Relaxed structures from a DFT study of As on Zr's site in HfZrO4 (P-1)

They can include metastable forms and reference structures, such as a clean host or a free molecule. Learned potentials proposed many of the starting structures, and made any amorphous part.

A periodic cell (AsHf12O48Zr11, net moment 1 μB), relaxed in HSE06:
72
Lattice="-6.0065 5.1987 -5.2178 -6.0416 -5.2094 -5.2139 -3.3502 0.0228 10.493" pbc="T T T"
O -8.559 -0.806 -7.013
As -9.97 0.296 -6.916
Hf -7.381 -2.432 -6.275
Hf -7.341 2.82 -6.32
O -9.158 1.638 -6.056
O -10.95 -1.28 -5.26
O -6.305 -3.934 -5.098
O -6.272 1.259 -5.1
O -11.502 1.392 -4.922
O -8.139 3.441 -4.466
O -8.117 -1.738 -4.414
Hf -9.867 -2.791 -4.108
Hf -9.881 2.372 -4.078
Zr -12.033 -0.203 -3.685
Zr -6.938 -0.225 -3.672
O -8.647 0.876 -3.394
O -5.384 3.799 -2.77
O -10.478 -1.345 -2.673
O -5.347 -1.346 -2.713
O -5.804 -3.863 -2.494
O -5.819 1.32 -2.471
O -10.93 1.339 -2.401
O -12.807 -0.893 -1.776
O -7.657 -0.902 -1.795
O -2.548 -0.906 -1.814
O -7.683 4.3 -1.821
Zr -14.503 0.22 -1.471
Zr -9.336 0.226 -1.481
Zr -4.262 0.217 -1.5
Hf -6.42 2.867 -1.073
Hf -6.454 -2.432 -1.047
O -8.202 -3.497 -0.756
O -8.161 1.73 -0.759
O -3.071 1.749 -0.812
O -10.034 -1.268 -0.078
O -4.915 -1.261 -0.097
O -5.374 1.272 0.143
O -10.488 1.272 0.176
O -7.279 -1.675 0.817
O -7.238 3.534 0.804
O -12.361 -1.692 0.86
Hf -8.943 -2.831 1.124
Hf -8.908 2.412 1.114
Zr -11.085 -0.228 1.514
Zr -6.053 -0.216 1.536
Zr -0.917 -0.249 1.537
O -2.63 0.879 1.821
O -7.772 -4.301 1.88
O -12.855 0.893 1.941
O -7.756 0.902 1.867
O -4.495 -1.346 2.518
O -9.588 3.864 2.536
O -9.643 -1.347 2.551
O -10.09 -3.859 2.791
O -10.072 1.348 2.782
O -4.945 1.352 2.762
O -6.804 -0.898 3.449
Zr -3.362 0.232 3.716
Zr -8.485 0.244 3.759
Hf -5.603 -2.382 4.186
Hf -5.575 2.833 4.164
O -7.295 -3.516 4.535
O -7.294 1.735 4.47
O -4.042 -1.262 5.132
O -9.152 3.944 5.132
O -9.151 -1.265 5.164
O -4.484 1.282 5.38
O -6.349 -1.73 6.083
Hf -8.108 -2.773 6.367
Hf -8.048 2.395 6.368
Zr -5.158 -0.211 6.784
O -6.859 0.895 7.083

A periodic cell (AsHf12O48Zr11, charge +1), relaxed in DD-RSH-CAM:
72
Lattice="-6.0065 5.1987 -5.2178 -6.0416 -5.2094 -5.2139 -3.3502 0.0228 10.493" pbc="T T T"
O -8.701 -0.896 -7.078
As -10.147 0.152 -6.935
Hf -7.388 -2.394 -6.289
Hf -7.384 2.761 -6.346
O -9.294 1.464 -6.044
O -10.919 -0.834 -5.604
O -6.249 1.249 -5.104
O -6.256 -3.935 -4.998
O -8.129 -1.688 -4.456
O -8.16 3.443 -4.522
Hf -9.757 -2.855 -4.055
Hf -9.865 2.352 -4.065
Zr -6.934 -0.231 -3.68
Zr -12.062 -0.11 -3.677
Zr -6.922 4.897 -3.729
O -8.602 0.914 -3.352
O -10.519 -1.349 -2.8
O -5.242 3.909 -2.79
O -5.39 -1.406 -2.72
O -5.772 1.367 -2.476
O -10.883 1.322 -2.359
O -5.608 -4.029 -2.234
O -2.582 -0.968 -1.851
O -7.676 4.232 -1.906
O -12.822 -0.901 -1.812
O -7.676 -0.931 -1.835
Zr -9.298 0.235 -1.466
Zr -4.228 0.238 -1.504
Zr -14.495 0.219 -1.439
Hf -6.408 2.886 -1.096
Hf -6.447 -2.405 -0.994
O -8.165 -3.531 -0.716
O -8.103 1.723 -0.733
O -3.008 1.681 -0.743
O -10.058 -1.266 -0.125
O -4.939 -1.174 -0.096
O -10.43 1.289 0.207
O -5.316 1.412 0.164
O -5.582 -3.645 0.45
O -7.135 3.572 0.746
O -12.357 -1.688 0.788
O -7.325 -1.587 0.778
Hf -8.946 -2.809 1.128
Hf -8.863 2.42 1.116
Zr -11.129 -0.218 1.513
Zr -6.043 -0.194 1.549
O -7.783 -4.266 1.93
O -2.53 0.922 1.882
O -7.701 0.965 1.911
O -12.893 0.826 1.955
O -9.695 -1.341 2.54
O -4.489 -1.346 2.514
O -9.594 3.846 2.534
O -10.075 -3.869 2.844
O -10.058 1.319 2.792
O -4.859 1.326 2.787
O -6.805 -0.924 3.407
Zr -8.472 0.233 3.761
Zr -3.328 0.217 3.751
Hf -5.574 2.842 4.127
Hf -5.584 -2.38 4.182
O -7.258 1.695 4.491
O -7.263 -3.534 4.557
O -9.145 -1.281 5.148
O -4.013 -1.26 5.133
O -9.193 3.908 5.116
O -4.45 1.281 5.403
O -6.333 -1.71 6.055
Hf -7.999 2.39 6.336
Hf -8.031 -2.793 6.39
Zr -5.132 -0.209 6.795
O -6.821 0.913 7.113

A periodic cell (AsHf12O48Zr11, charge -1), relaxed in DD-RSH-CAM:
72
Lattice="-6.0065 5.1987 -5.2178 -6.0416 -5.2094 -5.2139 -3.3502 0.0228 10.493" pbc="T T T"
O -8.445 -0.775 -7.015
As -9.866 0.313 -6.845
Hf -7.378 -2.431 -6.282
Hf -7.33 2.842 -6.305
O -9.036 1.661 -6.004
O -6.291 -3.944 -5.163
O -11.041 -1.419 -5.145
O -6.246 1.257 -5.083
O -11.491 1.39 -4.91
O -8.139 3.482 -4.469
O -8.126 -1.731 -4.423
Hf -9.875 -2.802 -4.101
Hf -4.772 -2.814 -4.121
Hf -9.857 2.373 -4.091
Zr -12.034 -0.225 -3.686
Zr -6.935 -0.236 -3.667
O -8.626 0.889 -3.366
O -5.492 3.737 -2.796
O -5.323 -1.314 -2.722
O -5.989 -3.747 -2.637
O -10.473 -1.339 -2.644
O -10.904 1.331 -2.39
O -5.809 1.29 -2.449
O -12.819 -0.917 -1.802
O -7.661 -0.924 -1.813
O -2.543 -0.903 -1.831
O -7.703 4.301 -1.814
Zr -14.504 0.224 -1.485
Zr -9.333 0.214 -1.479
Zr -4.258 0.206 -1.493
Hf -6.454 -2.457 -1.076
Hf -6.447 2.858 -1.066
O -3.07 1.75 -0.8
O -8.206 -3.511 -0.746
O -8.156 1.702 -0.734
O -10.05 -1.265 -0.07
O -4.914 -1.295 -0.115
O -5.363 1.213 0.147
O -10.479 1.273 0.186
O -7.286 -1.66 0.788
O -7.324 3.589 0.78
O -12.375 -1.664 0.861
Hf -8.934 -2.829 1.123
Hf -8.914 2.413 1.121
Zr -11.089 -0.219 1.527
Zr -6.06 -0.234 1.526
Zr -0.913 -0.216 1.554
O -2.666 0.847 1.827
O -7.75 -4.275 1.9
O -7.731 0.924 1.884
O -12.812 0.965 1.988
O -4.515 -1.353 2.506
O -9.604 -1.342 2.527
O -9.605 3.883 2.521
O -10.077 -3.848 2.772
O -10.027 1.366 2.792
O -4.948 1.359 2.774
O -6.816 -0.92 3.428
Zr -3.364 0.227 3.712
Zr -8.474 0.243 3.755
Hf -5.613 -2.389 4.186
Hf -5.58 2.834 4.175
O -7.279 1.715 4.493
O -7.28 -3.543 4.554
O -4.069 -1.266 5.119
O -9.139 3.951 5.122
O -9.161 -1.274 5.16
O -4.478 1.284 5.383
O -6.373 -1.693 6.053
Hf -8.058 2.394 6.383
Zr -5.176 -0.208 6.778
O -6.843 0.925 7.111

A periodic cell (AsHf12O48Zr11, net moment 1 μB), relaxed in DD-RSH-CAM:
72
Lattice="-6.0065 5.1987 -5.2178 -6.0416 -5.2094 -5.2139 -3.3502 0.0228 10.493" pbc="T T T"
O -8.588 -0.811 -7.032
As -9.941 0.324 -6.937
Hf -7.388 -2.432 -6.273
Hf -7.342 2.82 -6.325
O -9.15 1.612 -6.044
O -10.969 -1.299 -5.25
O -6.295 -3.925 -5.091
O -6.258 1.26 -5.094
O -11.508 1.411 -4.894
O -8.149 3.454 -4.487
O -8.126 -1.719 -4.433
Hf -9.863 -2.789 -4.108
Hf -9.881 2.371 -4.073
Zr -12.038 -0.206 -3.692
Zr -6.947 -0.224 -3.672
O -8.632 0.899 -3.373
O -5.419 3.782 -2.794
O -10.493 -1.343 -2.674
O -5.364 -1.344 -2.721
O -5.768 -3.866 -2.481
O -5.803 1.311 -2.461
O -10.912 1.34 -2.389
O -12.821 -0.916 -1.8
O -7.67 -0.924 -1.815
O -2.56 -0.929 -1.838
O -7.698 4.282 -1.84
Zr -14.493 0.222 -1.471
Zr -9.329 0.226 -1.482
Zr -4.254 0.215 -1.5
Hf -6.424 2.868 -1.073
Hf -6.456 -2.435 -1.039
O -3.056 1.724 -0.786
O -8.189 -3.517 -0.731
O -8.148 1.709 -0.738
O -10.047 -1.266 -0.082
O -4.927 -1.262 -0.105
O -10.475 1.271 0.187
O -5.36 1.265 0.152
O -12.372 -1.674 0.84
O -7.291 -1.655 0.795
O -7.263 3.559 0.778
Hf -8.937 -2.834 1.13
Hf -8.904 2.413 1.111
Zr -0.925 -0.255 1.536
Zr -11.087 -0.231 1.506
Zr -6.061 -0.216 1.536
O -2.612 0.899 1.846
O -7.757 -4.28 1.905
O -12.837 0.916 1.947
O -7.739 0.926 1.889
O -9.66 -1.351 2.546
O -4.509 -1.345 2.508
O -9.603 3.865 2.528
O -10.074 -3.862 2.802
O -10.055 1.342 2.789
O -4.928 1.352 2.77
O -6.819 -0.917 3.426
Zr -3.355 0.233 3.718
Zr -8.477 0.244 3.76
Hf -5.608 -2.38 4.183
Hf -5.58 2.831 4.165
O -7.282 1.713 4.492
O -7.285 -3.531 4.552
O -4.056 -1.263 5.123
O -9.165 3.945 5.118
O -9.16 -1.272 5.158
O -4.469 1.284 5.39
O -6.365 -1.703 6.055
Hf -8.103 -2.766 6.363
Hf -8.045 2.391 6.372
Zr -5.163 -0.209 6.782
O -6.841 0.916 7.108
